Relaxed structures from a DFT study of the bcc Mo(110) / Os2Al3-type Os2Al3(110) junction

They can include metastable forms and reference structures, such as a clean host or a free molecule. Learned potentials proposed many of the starting structures, and made any amorphous part.

The stack (45 Al, 65 Mo and 30 Os atoms), relaxed in r2SCAN under constraints:
140
Lattice="4.4241 0 0 -2.2121 20.8691 0 0 0 34" pbc="T T F"
Mo 2.212 0 6.5
Mo 0 1.605 6.5
Mo 2.212 3.211 6.5
Mo 0 4.816 6.5
Mo 2.212 6.421 6.5
Mo 0 8.027 6.5
Mo 2.212 9.632 6.5
Mo 0 11.237 6.5
Mo 2.212 12.843 6.5
Mo 0 14.448 6.5
Mo 2.212 16.053 6.5
Mo 0 17.658 6.5
Mo 2.212 19.264 6.5
Mo 0 0 8.721
Mo 2.212 1.605 8.721
Mo 0 3.211 8.721
Mo 2.212 4.816 8.721
Mo 0 6.421 8.721
Mo 2.212 8.027 8.721
Mo 0 9.632 8.721
Mo 2.212 11.237 8.721
Mo 0 12.843 8.721
Mo 2.212 14.448 8.721
Mo 0 16.053 8.721
Mo 2.212 17.658 8.721
Mo 0 19.264 8.721
Mo -0.009 1.601 10.947
Mo 2.184 3.211 10.946
Mo -0.033 4.814 10.937
Mo 2.178 6.424 10.937
Mo -0.027 8.026 10.947
Mo 2.205 9.636 10.948
Mo 0.006 11.245 10.938
Mo 2.234 12.847 10.949
Mo 0.028 14.451 10.948
Mo 2.244 16.053 10.943
Mo 0.028 17.656 10.948
Mo 2.232 19.259 10.949
Mo 0.004 20.86 10.938
Mo 0.003 0.017 13.142
Mo 2.147 4.801 13.148
Mo -0.064 6.437 13.149
Mo 2.22 11.22 13.142
Mo 2.197 1.604 13.174
Mo -0.06 3.225 13.157
Mo 2.156 8.013 13.157
Mo -0.01 9.633 13.175
Mo 0.047 12.841 13.17
Mo 2.28 14.442 13.169
Mo 0.065 16.054 13.157
Mo 2.279 17.663 13.167
Mo 0.043 19.266 13.172
Mo 2.259 0.011 15.345
Mo -0.129 4.829 15.346
Mo 2.085 6.406 15.348
Mo 0.057 11.231 15.345
Mo -0.025 1.655 15.379
Mo 2.092 3.201 15.354
Mo -0.115 8.038 15.358
Mo 2.196 9.582 15.379
Mo 2.317 12.803 15.409
Mo 0.1 14.444 15.418
Mo 2.332 16.052 15.358
Mo 0.097 17.668 15.414
Mo 2.311 19.304 15.412
Os 3.53 0.576 17.645
Os 3.767 3.49 17.615
Al 1.594 4.83 17.604
Al -0.619 6.392 17.604
Os 1.551 7.73 17.62
Os 1.305 10.64 17.644
Os -1.01 14.621 17.698
Os -1.006 17.465 17.697
Al 1.458 2.055 17.825
Al -0.763 9.161 17.832
Al -0.965 11.902 17.76
Al 1.192 13.328 17.754
Al 1.158 16.043 17.827
Al 1.201 18.756 17.756
Al -0.952 20.181 17.76
Os 1.343 0.61 19.923
Al 3.611 2.121 19.943
Os 1.451 3.64 19.869
Al 3.663 4.868 19.854
Al 1.451 6.349 19.854
Os -0.762 7.577 19.871
Al 1.395 9.096 19.947
Os -0.873 10.607 19.924
Al 1.32 11.844 19.943
Os 1.266 14.551 19.945
Os 1.268 17.534 19.946
Al 1.323 20.243 19.943
Al -0.924 13.315 19.955
Al -0.95 16.043 19.998
Al -0.921 18.77 19.954
Os 3.56 0.642 22.13
Al 1.372 2.141 22.116
Os 3.607 3.636 22.106
Al 1.395 4.873 22.108
Al 3.607 6.343 22.108
Os 1.394 7.58 22.107
Al -0.841 9.075 22.118
Os 1.346 10.575 22.13
Al -0.874 11.819 22.147
Al 1.325 13.303 22.147
Os -0.896 14.551 22.146
Os -0.895 17.535 22.146
Al 1.326 18.782 22.147
Al -0.873 20.267 22.146
Al 1.315 16.043 22.151
Os 1.35 0.639 24.324
Al 3.562 2.13 24.324
Os 1.35 3.621 24.324
Al 3.562 4.866 24.324
Al 1.35 6.351 24.324
Os 3.562 7.596 24.324
Al 1.35 9.087 24.324
Os -0.862 10.578 24.324
Al 1.35 11.822 24.324
Al -0.862 13.307 24.324
Os 1.35 14.552 24.324
Al -0.862 16.043 24.324
Os 1.35 17.534 24.324
Al -0.862 18.778 24.324
Al 1.35 20.264 24.324
Os 3.562 0.639 26.53
Al 1.35 2.13 26.53
Os 3.562 3.621 26.53
Al 1.35 4.866 26.53
Al 3.562 6.351 26.53
Os 1.35 7.596 26.53
Al -0.862 9.087 26.53
Os 1.35 10.578 26.53
Al -0.862 11.822 26.53
Al 1.35 13.307 26.53
Os -0.862 14.552 26.53
Al 1.35 16.043 26.53
Os -0.862 17.534 26.53
Al 1.35 18.778 26.53
Al -0.862 20.264 26.53

The stack (45 Al, 65 Mo and 30 Os atoms), relaxed in r2SCAN under constraints:
140
Lattice="4.4241 0 0 -2.2121 20.8691 0 0 0 34" pbc="T T F"
Mo 2.212 0 6.5
Mo 0 1.605 6.5
Mo 2.212 3.211 6.5
Mo 0 4.816 6.5
Mo 2.212 6.421 6.5
Mo 0 8.027 6.5
Mo 2.212 9.632 6.5
Mo 0 11.237 6.5
Mo 2.212 12.843 6.5
Mo 0 14.448 6.5
Mo 2.212 16.053 6.5
Mo 0 17.658 6.5
Mo 2.212 19.264 6.5
Mo 0 0 8.721
Mo 2.212 1.605 8.721
Mo 0 3.211 8.721
Mo 2.212 4.816 8.721
Mo 0 6.421 8.721
Mo 2.212 8.027 8.721
Mo 0 9.632 8.721
Mo 2.212 11.237 8.721
Mo 0 12.843 8.721
Mo 2.212 14.448 8.721
Mo 0 16.053 8.721
Mo 2.212 17.658 8.721
Mo 0 19.264 8.721
Mo 2.211 0.003 10.921
Mo 0 1.59 10.925
Mo 2.212 3.206 10.927
Mo 0 4.822 10.936
Mo 2.212 6.429 10.946
Mo 2.212 12.834 10.948
Mo 0 14.442 10.937
Mo 2.212 16.057 10.927
Mo 0 17.674 10.925
Mo 2.213 19.26 10.921
Mo 0 8.035 10.979
Mo 2.212 9.632 10.996
Mo 0 11.23 10.98
Mo 2.213 1.585 13.118
Mo 2.211 4.792 13.129
Mo 2.213 14.471 13.131
Mo 2.211 17.679 13.118
Mo 0.001 19.271 13.134
Mo 2.211 20.862 13.133
Mo 0.001 3.166 13.16
Mo 0 6.39 13.156
Mo 2.211 8.041 13.238
Mo 2.213 11.222 13.236
Mo 0 12.873 13.159
Mo -0.001 16.098 13.16
Mo 0 9.633 13.253
Mo 0.001 1.532 15.301
Mo -0.002 4.612 15.315
Mo 2.212 6.163 15.315
Mo 2.211 13.099 15.319
Mo 0.002 14.655 15.316
Mo -0.001 17.734 15.301
Mo 2.213 3.064 15.398
Mo -0.003 7.775 15.445
Mo 0.002 11.492 15.44
Mo 2.211 16.2 15.398
Mo 2.213 19.288 15.383
Mo -0.001 20.846 15.383
Mo 2.212 9.611 15.532
Al 0.001 0.05 17.567
Os 2.213 1.403 17.566
Os 2.213 4.411 17.588
Os 2.213 14.859 17.59
Os 2.212 17.865 17.567
Al 0 19.219 17.567
Al 0.001 2.875 17.698
Al 0.002 5.681 17.692
Al 2.214 7.085 17.737
Al 2.212 12.192 17.747
Al 0 13.59 17.693
Al 0 16.395 17.699
Os 0.003 8.315 17.885
Os 0 10.96 17.885
Al 2.213 9.638 18.142
Os 0.001 1.193 19.813
Os 0.001 18.078 19.814
Al 2.213 19.306 19.816
Al 0.001 20.834 19.816
Al 2.213 2.731 19.896
Os 0.001 4.24 19.879
Al 2.213 5.456 19.938
Al 2.213 13.817 19.941
Os 0.001 15.031 19.88
Al 2.213 16.54 19.898
Al 0.001 6.897 20.003
Al 0.001 12.375 20.004
Os 2.214 8.118 20.057
Os 2.213 11.153 20.06
Al 0.001 9.636 20.16
Os 2.213 1.17 22.09
Al 0.001 2.667 22.089
Os 2.213 4.16 22.129
Os 2.213 15.112 22.13
Al 0.001 16.604 22.09
Os 2.213 18.102 22.09
Al 0.001 19.332 22.083
Al 2.213 20.809 22.082
Al 0.001 5.389 22.154
Al 2.213 6.866 22.197
Os 0.001 8.128 22.197
Al 2.213 9.635 22.208
Os 0.001 11.143 22.198
Al 2.213 12.405 22.199
Al 0.001 13.883 22.155
Os 0.001 1.188 24.34
Al 2.213 2.679 24.34
Os 0.001 4.17 24.34
Al 2.213 5.415 24.34
Al 0.001 6.9 24.34
Os 2.213 8.145 24.34
Al 0.001 9.636 24.34
Os 2.213 11.127 24.34
Al 0.001 12.371 24.34
Al 2.213 13.857 24.34
Os 0.001 15.101 24.34
Al 2.213 16.592 24.34
Os 0.001 18.083 24.34
Al 2.213 19.328 24.34
Al 0.001 20.813 24.34
Os 2.213 1.188 26.545
Al 0.001 2.679 26.545
Os 2.213 4.17 26.545
Al 0.001 5.415 26.545
Al 2.213 6.9 26.545
Os 0.001 8.145 26.545
Al 2.213 9.636 26.545
Os 0.001 11.127 26.545
Al 2.213 12.371 26.545
Al 0.001 13.857 26.545
Os 2.213 15.101 26.545
Al 0.001 16.592 26.545
Os 2.213 18.083 26.545
Al 0.001 19.328 26.545
Al 2.213 20.813 26.545

The stack (45 Al, 65 Mo and 30 Os atoms), relaxed in r2SCAN under constraints:
140
Lattice="4.4241 0 0 -2.2121 20.8691 0 0 0 34" pbc="T T F"
Mo 2.212 0 6.5
Mo 0 1.605 6.5
Mo 2.212 3.211 6.5
Mo 0 4.816 6.5
Mo 2.212 6.421 6.5
Mo 0 8.027 6.5
Mo 2.212 9.632 6.5
Mo 0 11.237 6.5
Mo 2.212 12.843 6.5
Mo 0 14.448 6.5
Mo 2.212 16.053 6.5
Mo 0 17.658 6.5
Mo 2.212 19.264 6.5
Mo 0 0 8.721
Mo 2.212 1.605 8.721
Mo 0 3.211 8.721
Mo 2.212 4.816 8.721
Mo 0 6.421 8.721
Mo 2.212 8.027 8.721
Mo 0 9.632 8.721
Mo 2.212 11.237 8.721
Mo 0 12.843 8.721
Mo 2.212 14.448 8.721
Mo 0 16.053 8.721
Mo 2.212 17.658 8.721
Mo 0 19.264 8.721
Mo -0.027 1.603 10.943
Mo 2.174 3.211 10.939
Mo -0.038 4.817 10.944
Mo 2.185 6.425 10.941
Mo -0.015 8.031 10.936
Mo 2.211 9.632 10.947
Mo 0.012 11.234 10.936
Mo 2.237 12.839 10.941
Mo 0.037 14.446 10.945
Mo 2.25 16.053 10.94
Mo 0.029 17.66 10.943
Mo 2.199 0 10.959
Mo 2.227 19.264 10.959
Mo -0.077 3.225 13.147
Mo 2.174 8.022 13.142
Mo 2.246 11.242 13.143
Mo 0.078 16.039 13.147
Mo 4.393 0.012 13.19
Mo 2.154 1.589 13.152
Mo 2.127 4.808 13.159
Mo -0.053 6.427 13.165
Mo -0.001 9.631 13.164
Mo 0.049 12.835 13.164
Mo 2.294 14.456 13.163
Mo 2.273 17.675 13.152
Mo 0.035 19.252 13.191
Mo -0.128 1.673 15.341
Mo 2.053 3.243 15.342
Mo 2.373 16.026 15.341
Mo 0.134 17.595 15.338
Mo -0.148 4.86 15.363
Mo 2.127 6.424 15.375
Mo -0.026 8.041 15.369
Mo 2.21 9.63 15.409
Mo 0.019 11.212 15.371
Mo 2.29 12.839 15.372
Mo 0.142 14.402 15.372
Mo 2.279 19.293 15.413
Mo -0.06 20.843 15.412
Os 1.339 4.738 17.64
Os -1.296 14.542 17.649
Os 3.477 0.626 17.666
Al 1.336 1.914 17.662
Al 3.582 3.402 17.651
Os 1.191 7.642 17.655
Al 3.372 8.927 17.749
Os -1.148 11.648 17.655
Al 0.877 15.876 17.656
Al -1.306 17.358 17.666
Os 0.977 18.646 17.666
Al 3.511 6.18 17.81
Al 1.099 10.365 17.752
Al 0.958 13.107 17.821
Al -1.091 20.071 17.917
Os 1.197 0.727 19.92
Al 3.419 1.955 19.899
Al 1.221 3.421 19.891
Os 3.443 4.649 19.892
Al 1.204 6.157 19.949
Os 3.38 7.662 19.921
Al 1.144 8.899 19.936
Al 3.319 10.384 19.936
Os 1.083 11.622 19.925
Os 1.016 14.633 19.898
Al -1.186 15.862 19.896
Al 1.039 17.325 19.903
Os -1.164 18.553 19.922
Al -1.166 13.126 19.957
Al 1.122 20.074 19.982
Os 3.367 0.709 22.125
Al 1.16 1.952 22.134
Al 3.379 3.425 22.124
Os 1.171 4.664 22.12
Al 3.37 6.155 22.123
Os 1.143 7.652 22.13
Al 3.345 8.897 22.138
Al 1.117 10.384 22.139
Os -1.105 11.63 22.131
Al 1.091 13.127 22.126
Os -1.135 14.618 22.123
Al 1.081 15.858 22.127
Al -1.124 17.331 22.136
Os 1.092 18.574 22.126
Al -1.089 20.076 22.128
Os 1.124 0.698 24.323
Al 3.336 1.942 24.323
Al 1.124 3.427 24.323
Os 3.336 4.672 24.323
Al 1.124 6.163 24.323
Os 3.336 7.654 24.323
Al 1.124 8.899 24.323
Al -1.088 10.384 24.323
Os 1.124 11.628 24.323
Al -1.088 13.119 24.323
Os 1.124 14.61 24.323
Al -1.088 15.855 24.323
Al 1.124 17.34 24.323
Os -1.088 18.585 24.323
Al 1.124 20.076 24.323
Os 3.336 0.698 26.528
Al 1.124 1.942 26.528
Al 3.336 3.427 26.528
Os 1.124 4.672 26.528
Al 3.336 6.163 26.528
Os 1.124 7.654 26.528
Al 3.336 8.899 26.528
Al 1.124 10.384 26.528
Os -1.088 11.628 26.528
Al 1.124 13.119 26.528
Os -1.088 14.61 26.528
Al 1.124 15.855 26.528
Al -1.088 17.34 26.528
Os 1.124 18.585 26.528
Al -1.088 20.076 26.528

The stack (45 Al, 66 Mo and 30 Os atoms), relaxed in r2SCAN under constraints:
141
Lattice="4.4241 0 0 -2.2121 20.8691 0 0 0 34" pbc="T T F"
Mo 2.212 0 6.5
Mo 0 1.605 6.5
Mo 2.212 3.211 6.5
Mo 0 4.816 6.5
Mo 2.212 6.421 6.5
Mo 0 8.027 6.5
Mo 2.212 9.632 6.5
Mo 0 11.237 6.5
Mo 2.212 12.843 6.5
Mo 0 14.448 6.5
Mo 2.212 16.053 6.5
Mo 0 17.658 6.5
Mo 2.212 19.264 6.5
Mo 0 0 8.721
Mo 2.212 1.605 8.721
Mo 0 3.211 8.721
Mo 2.212 4.816 8.721
Mo 0 6.421 8.721
Mo 2.212 8.027 8.721
Mo 0 9.632 8.721
Mo 2.212 11.237 8.721
Mo 0 12.843 8.721
Mo 2.212 14.448 8.721
Mo 0 16.053 8.721
Mo 2.212 17.658 8.721
Mo 0 19.264 8.721
Mo 2.253 6.427 10.948
Mo 0.036 8.025 10.93
Mo 2.236 9.644 10.919
Mo 0.012 11.234 10.925
Mo 2.212 12.843 10.92
Mo -0.013 14.451 10.925
Mo 2.187 16.041 10.919
Mo -0.037 17.66 10.93
Mo 2.17 19.258 10.947
Mo 2.171 0.001 10.963
Mo -0.021 1.609 10.978
Mo 2.232 3.207 10.978
Mo 0.04 4.815 10.963
Mo 2.297 8.1 13.142
Mo 0.053 9.7 13.126
Mo 2.233 11.27 13.125
Mo 2.19 14.415 13.125
Mo -0.055 15.985 13.126
Mo 2.125 17.585 13.142
Mo 2.145 1.607 13.222
Mo 0.065 3.209 13.222
Mo 2.339 4.92 13.188
Mo 0.114 6.516 13.154
Mo -0.001 12.843 13.167
Mo -0.116 19.169 13.154
Mo 2.084 20.765 13.187
Mo 2.441 6.796 15.404
Mo 0.135 8.306 15.396
Mo 2.288 9.832 15.358
Mo 0.032 11.338 15.35
Mo 2.211 12.842 15.431
Mo -0.034 14.347 15.35
Mo 2.134 15.853 15.358
Mo -0.137 17.378 15.396
Mo 1.98 18.889 15.404
Mo 3.702 0.992 15.536
Mo 2.931 3.823 15.537
Mo 0.444 5.287 15.517
Mo -0.447 20.398 15.518
Mo 1.105 2.408 15.829
Os 2.228 11.333 17.614
Os 2.193 14.352 17.614
Os 0.03 7.173 17.711
Al 2.246 8.483 17.679
Al 0.022 10.02 17.664
Al -0.026 15.665 17.664
Al 2.175 17.202 17.679
Os -0.034 18.512 17.711
Al -0.002 12.842 17.764
Os 2.19 0.498 17.88
Os 0.018 4.318 17.88
Al 2.251 5.761 17.925
Al 2.169 19.925 17.925
Al -0.032 1.717 18.044
Al 2.24 3.099 18.044
Al 0.018 8.608 19.943
Al 2.225 10.091 19.922
Os 0.011 11.314 19.894
Al 2.21 12.843 19.934
Os -0.014 14.371 19.894
Al 2.196 15.594 19.922
Al -0.022 17.077 19.943
Os 2.23 7.385 19.967
Os 2.19 18.3 19.967
Os -0.015 0.413 20.115
Os 2.224 4.403 20.115
Al 0.021 5.879 20.073
Al -0.025 19.807 20.073
Al 2.203 1.656 20.151
Al 0.006 3.16 20.151
Al -0.002 12.843 22.147
Al 2.217 5.917 22.243
Os 0.007 7.405 22.199
Al 2.218 8.645 22.193
Al 0.004 10.116 22.177
Os 2.215 11.346 22.167
Os 2.205 14.339 22.167
Al -0.008 15.569 22.177
Al 2.203 17.04 22.193
Os -0.011 18.281 22.199
Al 2.203 19.768 22.243
Os 2.205 0.396 22.27
Al -0.004 1.654 22.279
Al 2.213 3.162 22.279
Os 0.003 4.42 22.27
Os -0.002 0.421 24.413
Al 2.21 1.665 24.413
Al -0.002 3.151 24.413
Os 2.21 4.395 24.413
Al -0.002 5.886 24.413
Os 2.21 7.377 24.413
Al -0.002 8.622 24.413
Al 2.21 10.107 24.413
Os -0.002 11.352 24.413
Al 2.21 12.843 24.413
Os -0.002 14.334 24.413
Al 2.21 15.578 24.413
Al -0.002 17.063 24.413
Os 2.21 18.308 24.413
Al -0.002 19.799 24.413
Os 2.21 0.421 26.618
Al -0.002 1.665 26.618
Al 2.21 3.151 26.618
Os -0.002 4.395 26.618
Al 2.21 5.886 26.618
Os -0.002 7.377 26.618
Al 2.21 8.622 26.618
Al -0.002 10.107 26.618
Os 2.21 11.352 26.618
Al -0.002 12.843 26.618
Os 2.21 14.334 26.618
Al -0.002 15.578 26.618
Al 2.21 17.063 26.618
Os -0.002 18.308 26.618
Al 2.21 19.799 26.618

One of the parted halves (65 Mo atoms), relaxed in r2SCAN with the first 26 atoms held:
65
Lattice="4.4241 0 0 -2.2121 20.8691 0 0 0 34" pbc="T T F"
Mo 2.212 0 6.5
Mo 0 1.605 6.5
Mo 2.212 3.211 6.5
Mo 0 4.816 6.5
Mo 2.212 6.421 6.5
Mo 0 8.027 6.5
Mo 2.212 9.632 6.5
Mo 0 11.237 6.5
Mo 2.212 12.843 6.5
Mo 0 14.448 6.5
Mo 2.212 16.053 6.5
Mo 0 17.658 6.5
Mo 2.212 19.264 6.5
Mo 0 0 8.721
Mo 2.212 1.605 8.721
Mo 0 3.211 8.721
Mo 2.212 4.816 8.721
Mo 0 6.421 8.721
Mo 2.212 8.027 8.721
Mo 0 9.632 8.721
Mo 2.212 11.237 8.721
Mo 0 12.843 8.721
Mo 2.212 14.448 8.721
Mo 0 16.053 8.721
Mo 2.212 17.658 8.721
Mo 0 19.264 8.721
Mo 2.212 0 10.943
Mo 0 1.606 10.943
Mo 2.212 3.211 10.943
Mo 0 4.816 10.944
Mo 2.212 6.421 10.944
Mo 0 8.026 10.943
Mo 2.212 9.632 10.943
Mo 0 11.237 10.943
Mo 2.212 12.843 10.943
Mo 0 14.448 10.944
Mo 2.212 16.054 10.944
Mo 0 17.658 10.944
Mo 2.212 19.264 10.943
Mo 0 0 13.178
Mo 2.212 1.606 13.178
Mo 0 3.211 13.178
Mo 2.212 4.816 13.178
Mo 0 6.421 13.178
Mo 2.212 8.027 13.178
Mo 0 9.632 13.178
Mo 2.212 11.238 13.178
Mo 0 12.843 13.178
Mo 2.212 14.449 13.178
Mo 0 16.053 13.178
Mo 2.212 17.659 13.178
Mo 0 19.264 13.178
Mo 2.213 0.001 15.287
Mo 0 1.605 15.287
Mo 2.213 3.21 15.287
Mo 0 4.816 15.287
Mo 2.212 6.422 15.286
Mo 0.001 8.028 15.287
Mo 2.212 9.633 15.286
Mo 0 11.237 15.287
Mo 2.213 12.842 15.287
Mo 0 14.447 15.287
Mo 2.213 16.053 15.286
Mo 0.001 17.659 15.287
Mo 2.212 19.265 15.287

One of the parted halves (45 Al and 30 Os atoms), relaxed in r2SCAN with the first 30 atoms held:
75
Lattice="4.4241 0 0 -2.2121 20.8691 0 0 0 34" pbc="T T F"
Os 1.35 0.639 24.324
Al 3.562 2.13 24.324
Os 1.35 3.621 24.324
Al 3.562 4.866 24.324
Al 1.35 6.351 24.324
Os 3.562 7.596 24.324
Al 1.35 9.087 24.324
Os -0.862 10.578 24.324
Al 1.35 11.822 24.324
Al -0.862 13.307 24.324
Os 1.35 14.552 24.324
Al -0.862 16.043 24.324
Os 1.35 17.534 24.324
Al -0.862 18.778 24.324
Al 1.35 20.264 24.324
Os 3.562 0.639 26.53
Al 1.35 2.13 26.53
Os 3.562 3.621 26.53
Al 1.35 4.866 26.53
Al 3.562 6.351 26.53
Os 1.35 7.596 26.53
Al -0.862 9.087 26.53
Os 1.35 10.578 26.53
Al -0.862 11.822 26.53
Al 1.35 13.307 26.53
Os -0.862 14.552 26.53
Al 1.35 16.043 26.53
Os -0.862 17.534 26.53
Al 1.35 18.778 26.53
Al -0.862 20.264 26.53
Al 1.353 4.887 17.582
Al 3.564 6.329 17.582
Al -0.859 11.844 17.582
Al 1.352 13.286 17.582
Al 1.354 18.8 17.582
Al -0.859 20.242 17.582
Os 3.565 0.733 17.806
Al 1.353 2.13 17.763
Os 3.564 3.527 17.806
Os 1.352 7.689 17.806
Al -0.86 9.087 17.763
Os 1.352 10.484 17.806
Os -0.859 14.647 17.806
Al 1.353 16.043 17.763
Os -0.859 17.44 17.806
Os 1.351 0.607 19.933
Os 1.352 3.653 19.933
Al 3.564 4.88 19.9
Al 1.352 6.337 19.9
Os 3.564 7.563 19.934
Os -0.861 10.61 19.934
Al 1.351 11.836 19.9
Al -0.861 13.293 19.9
Os 1.351 14.52 19.934
Os 1.351 17.566 19.934
Al -0.861 18.792 19.9
Al 1.351 20.25 19.9
Al 3.564 2.13 19.986
Al 1.351 9.086 19.986
Al -0.861 16.043 19.987
Os 3.563 0.631 22.134
Al 1.351 2.13 22.109
Os 3.563 3.63 22.134
Al 1.351 4.869 22.126
Al 3.563 6.348 22.126
Os 1.351 7.587 22.134
Al -0.861 9.087 22.109
Os 1.351 10.586 22.134
Al -0.861 11.825 22.126
Al 1.351 13.304 22.126
Os -0.861 14.543 22.134
Al 1.351 16.043 22.109
Os -0.861 17.542 22.134
Al 1.351 18.782 22.126
Al -0.861 20.261 22.126
